Relaxed crystal structures

RbYSe2 (P63/mmc), relaxed in r2SCAN+rVV10:
{"group": "P6_3/mmc", "cell": {"a": 4.199, "c": 15.83}, "sites": [["Y", "2a", 0, 0, 0], ["Rb", "2d", "1/3", "2/3", 0.75], ["Se", "4f", "1/3", "2/3", 0.0988]]}
